Relaxed surfaces of MnCoSi2La (P4/nmm)

Miller indices refer to the conventional cell with roughly a = 4.1 Å, c = 10.3 Å. A slab's termination, or an adsorbate's site, needn't be the most stable one. Unless it was free, the lattice is the bulk crystal's, which may come from another functional.

A (001) slab (4 Co, 4 La, 4 Mn and 8 Si atoms, net moment 0.4 μB), relaxed in r2SCAN with the first 10 atoms held:
20
Lattice="4.1207 0 0 0 4.1301 0 0 0 34.6401" pbc="T T F"
Si 3.091 3.098 12.503
Mn 3.091 1.033 13.934
Mn 1.03 3.098 13.946
Si 1.03 1.033 15.377
La 3.091 3.098 16.643
Si 1.03 1.033 17.997
Co 3.091 1.033 19.032
Co 1.03 3.098 19.025
Si 3.091 3.098 20.061
La 1.03 1.033 21.414
Si 1.03 1.033 7.971
Co 3.091 1.033 8.861
Co 1.03 3.098 8.861
Si 3.091 3.098 9.851
La 1.03 1.033 11.238
Si 3.091 3.098 22.69
Mn 3.091 1.033 24.115
Mn 1.03 3.098 24.127
Si 1.03 1.033 25.611
La 3.091 3.098 26.632

A (001) slab (8 Co, 8 La, 8 Mn and 16 Si atoms, net moment 0.6 μB), relaxed in r2SCAN with the first 22 atoms held:
40
Lattice="5.8342 0 0 0.0133 5.8341 0 0 0 35.9934" pbc="T T F"
La 4.376 0 13.226
La 1.465 2.917 13.226
Si 1.459 0 14.58
Si 4.382 2.917 14.58
Co 0.003 1.459 15.615
Co 2.92 1.459 15.608
Co 0.01 4.376 15.608
Co 2.927 4.376 15.615
Si 4.376 0 16.643
Si 1.465 2.917 16.643
La 1.459 0 17.997
La 4.382 2.917 17.997
Si 4.376 0 19.263
Si 1.465 2.917 19.263
Mn 0.003 1.459 20.694
Mn 2.92 1.459 20.706
Mn 0.01 4.376 20.706
Mn 2.927 4.376 20.694
Si 1.459 0 22.137
Si 4.382 2.917 22.137
La 4.376 0 23.403
La 1.465 2.917 23.403
La 1.459 0 8.07
Si 4.376 0 9.11
Si 1.465 2.917 9.11
Mn 2.938 1.476 10.541
Mn 5.817 1.479 10.531
Mn 2.948 4.355 10.531
Mn 5.826 4.358 10.541
Si 1.459 0 11.977
Si 4.382 2.917 12.006
Si 1.459 0 24.73
Si 4.382 2.917 24.755
Co 0.014 1.447 25.795
Co 2.913 1.451 25.792
Co 0.017 4.383 25.792
Co 2.916 4.387 25.795
Si 4.376 0 26.785
Si 1.465 2.917 26.785
La 4.382 2.917 27.913

A (103) slab (16 Co, 16 La, 16 Mn and 32 Si atoms), relaxed in r2SCAN:
80
Lattice="4.1301 0 0 0 32.0241 0 0 0 24.8015" pbc="T T F"
Si 1.033 1.392 8.014
Mn 1.033 3.85 7.953
Si 1.033 17.404 8.014
Mn 1.033 19.862 7.953
Co 3.098 11.855 8.093
Co 3.098 27.867 8.093
La 3.098 15.121 8.338
La 3.098 31.133 8.338
Si 3.098 9.697 8.485
Si 3.098 25.709 8.485
La 1.033 7.314 8.637
La 1.033 23.326 8.637
Si 1.033 12.662 8.657
Si 1.033 28.674 8.657
Si 3.098 4.957 8.838
Si 3.098 20.969 8.838
Mn 3.098 2.379 9.055
Mn 3.098 18.391 9.055
Co 1.033 10.401 9.17
Co 1.033 26.413 9.17
Mn 1.033 0.818 10.431
Mn 1.033 16.83 10.431
Co 3.098 8.76 10.508
Co 3.098 24.772 10.508
Si 1.033 14.335 10.606
Si 1.033 30.347 10.606
Si 3.098 6.501 10.911
Si 3.098 22.513 10.911
La 3.098 11.915 10.993
La 3.098 27.927 10.993
La 1.033 4.094 11.194
La 1.033 20.106 11.194
Si 1.033 9.449 11.274
Si 1.033 25.461 11.274
Si 3.098 1.715 11.529
Si 3.098 17.727 11.529
Co 1.033 7.186 11.733
Mn 3.098 15.219 11.748
Co 1.033 23.198 11.733
Mn 3.098 31.231 11.748
Co 3.098 5.645 13.069
Mn 1.033 13.624 13.053
Co 3.098 21.657 13.069
Mn 1.033 29.636 13.053
Si 1.033 11.116 13.273
Si 1.033 27.128 13.273
Si 3.098 3.382 13.528
Si 3.098 19.394 13.528
La 3.098 8.737 13.608
La 3.098 24.749 13.608
La 1.033 0.916 13.808
La 1.033 16.928 13.808
Si 1.033 6.33 13.89
Si 1.033 22.342 13.89
Si 3.098 14.508 14.196
Si 3.098 30.52 14.196
Co 1.033 4.07 14.293
Co 1.033 20.082 14.293
Mn 3.098 12.013 14.371
Mn 3.098 28.025 14.371
Co 3.098 2.429 15.632
Co 3.098 18.442 15.632
Mn 1.033 10.451 15.746
Mn 1.033 26.463 15.746
Si 1.033 7.873 15.964
Si 1.033 23.885 15.964
Si 3.098 0.169 16.145
Si 3.098 16.181 16.145
La 3.098 5.517 16.164
La 3.098 21.529 16.164
Si 1.033 3.134 16.317
Si 1.033 19.146 16.317
La 1.033 13.722 16.464
La 1.033 29.734 16.464
Co 1.033 0.976 16.709
Co 1.033 16.988 16.709
Mn 3.098 8.981 16.848
Si 3.098 11.439 16.788
Mn 3.098 24.993 16.848
Si 3.098 27.451 16.788

A (104) slab (20 Co, 20 La, 20 Mn and 40 Si atoms, net moment 1.1 μB), relaxed in r2SCAN with the first 50 atoms held:
100
Lattice="4.1301 0 0 0 38.7425 0 0 0 28.7664" pbc="T T F"
Si 1.033 5.845 12.086
Si 1.033 10.727 12.15
Si 1.033 25.216 12.086
Si 1.033 30.099 12.15
La 3.098 8.309 12.155
La 3.098 27.68 12.155
Co 1.033 3.548 12.287
Mn 1.033 13.238 12.295
Co 1.033 22.919 12.287
Mn 1.033 32.61 12.295
Co 3.098 1.798 13.375
Mn 3.098 11.479 13.367
Co 3.098 21.17 13.375
Mn 3.098 30.85 13.367
Si 3.098 13.99 13.513
La 1.033 16.409 13.508
Si 3.098 33.362 13.513
La 1.033 35.78 13.508
Si 3.098 18.873 13.577
Si 3.098 38.244 13.577
Si 1.033 2.339 14.25
La 3.098 4.803 14.319
Si 1.033 7.221 14.314
Si 1.033 21.71 14.25
La 3.098 24.174 14.319
Si 1.033 26.592 14.314
Co 1.033 0.042 14.452
Mn 1.033 9.732 14.46
Co 1.033 19.413 14.452
Mn 1.033 29.104 14.46
Mn 3.098 7.973 15.532
Co 3.098 17.663 15.54
Mn 3.098 27.344 15.532
Co 3.098 37.035 15.54
Si 3.098 10.484 15.677
La 1.033 12.902 15.672
Si 3.098 15.366 15.741
Si 3.098 29.855 15.677
La 1.033 32.274 15.672
Si 3.098 34.738 15.741
Si 1.033 18.204 16.415
Si 1.033 37.575 16.415
La 3.098 1.297 16.484
Si 1.033 3.715 16.479
La 3.098 20.668 16.484
Si 1.033 23.086 16.479
Mn 1.033 6.226 16.625
Co 1.033 15.907 16.617
Mn 1.033 25.597 16.625
Co 1.033 35.278 16.617
Si 1.033 37.01 7.817
La 3.098 34.851 7.968
Mn 1.033 0.724 8.109
Mn 3.098 37.88 8.992
Si 3.098 1.696 9.133
La 1.033 4.071 9.221
Co 3.098 8.65 9.286
Si 3.098 6.454 9.364
Si 1.033 9.377 9.957
La 3.098 11.842 9.99
Si 1.033 14.144 9.976
Si 1.033 33.583 9.951
Co 1.033 7.071 10.138
La 3.098 31.3 10.175
Mn 1.033 36.11 10.167
Mn 1.033 16.58 10.28
Co 3.098 5.253 11.249
Mn 3.098 14.982 11.155
Mn 3.098 34.37 11.214
Si 3.098 17.56 11.318
Si 3.098 36.874 11.34
La 1.033 0.535 11.357
Si 3.098 2.966 11.371
La 1.033 19.928 11.403
Co 3.098 24.516 11.422
Si 3.098 22.329 11.49
Mn 3.098 24.005 17.547
Mn 3.098 4.467 17.68
Co 3.098 14.168 17.68
Co 3.098 33.508 17.696
La 1.033 9.411 17.822
Si 3.098 26.428 17.821
La 1.033 28.737 17.829
Si 3.098 6.963 17.886
Si 3.098 11.9 17.912
Si 3.098 31.197 17.871
Si 1.033 14.662 18.443
Co 1.033 31.915 18.549
Si 1.033 34.108 18.501
La 3.098 36.507 18.613
Si 1.033 0.133 18.69
Co 1.033 12.469 18.713
Mn 1.033 2.719 18.835
Mn 3.098 1.113 19.718
Co 3.098 10.682 19.822
Si 3.098 3.558 19.996
La 1.033 5.878 20.008
Si 3.098 8.358 20.054
Si 1.033 11.258 20.552
Co 1.033 9.096 20.69

A (102) slab (16 Co, 16 La, 16 Mn and 32 Si atoms), relaxed in r2SCAN:
80
Lattice="4.1301 0 0 0 26.1905 0 0 0 28.147" pbc="T T F"
Si 3.098 6.555 7.964
Si 3.098 19.65 7.964
Mn 1.033 0.626 8.614
La 1.033 4.159 8.561
Mn 1.033 13.721 8.614
La 1.033 17.255 8.561
Co 1.033 6.816 8.689
Co 1.033 19.911 8.689
Si 1.033 11.35 9.195
Si 1.033 24.445 9.195
Si 3.098 1.858 9.287
Si 3.098 14.953 9.287
La 3.098 9.07 9.809
La 3.098 22.165 9.809
Mn 3.098 12.477 10
Mn 3.098 25.572 10
Co 3.098 5.898 10.18
Co 3.098 18.993 10.18
Si 1.033 6.671 10.885
Si 1.033 19.766 10.885
Si 3.098 3.754 10.997
Si 3.098 16.85 10.997
Co 1.033 4.557 11.683
Mn 1.033 11.146 11.667
Co 1.033 17.652 11.683
Mn 1.033 24.241 11.667
La 1.033 1.439 11.754
La 1.033 14.534 11.754
Si 1.033 8.727 12.342
Si 1.033 21.822 12.342
Si 3.098 12.269 12.543
Si 3.098 25.364 12.543
La 3.098 6.459 13.226
La 3.098 19.554 13.226
Co 3.098 3.31 13.26
Mn 3.098 9.849 13.252
Co 3.098 16.405 13.26
Mn 3.098 22.944 13.252
Si 1.033 4.098 13.934
Si 1.033 17.194 13.934
Si 3.098 1.217 14.213
Si 3.098 14.312 14.213
Co 1.033 2.005 14.887
Mn 1.033 8.562 14.895
La 1.033 11.952 14.921
Co 1.033 15.1 14.887
Mn 1.033 21.657 14.895
La 1.033 25.047 14.921
Si 1.033 6.142 15.604
Si 1.033 19.237 15.604
Si 3.098 9.684 15.805
Si 3.098 22.779 15.805
La 3.098 3.877 16.393
La 3.098 16.972 16.393
Co 3.098 0.759 16.464
Mn 3.098 7.265 16.48
Co 3.098 13.854 16.464
Mn 3.098 20.36 16.48
Si 1.033 1.561 17.15
Si 1.033 14.656 17.15
Si 3.098 11.739 17.262
Si 3.098 24.835 17.262
Co 1.033 12.513 17.967
Co 1.033 25.608 17.967
Mn 1.033 5.934 18.147
Mn 1.033 19.029 18.147
La 1.033 9.341 18.338
La 1.033 22.436 18.338
Si 1.033 3.458 18.86
Si 1.033 16.553 18.86
Si 3.098 7.061 18.952
Si 3.098 20.156 18.952
Mn 3.098 4.689 19.533
Co 3.098 11.595 19.458
Mn 3.098 17.785 19.533
Co 3.098 24.69 19.458
La 3.098 1.156 19.586
La 3.098 14.251 19.586
Si 1.033 11.855 20.183
Si 1.033 24.951 20.183
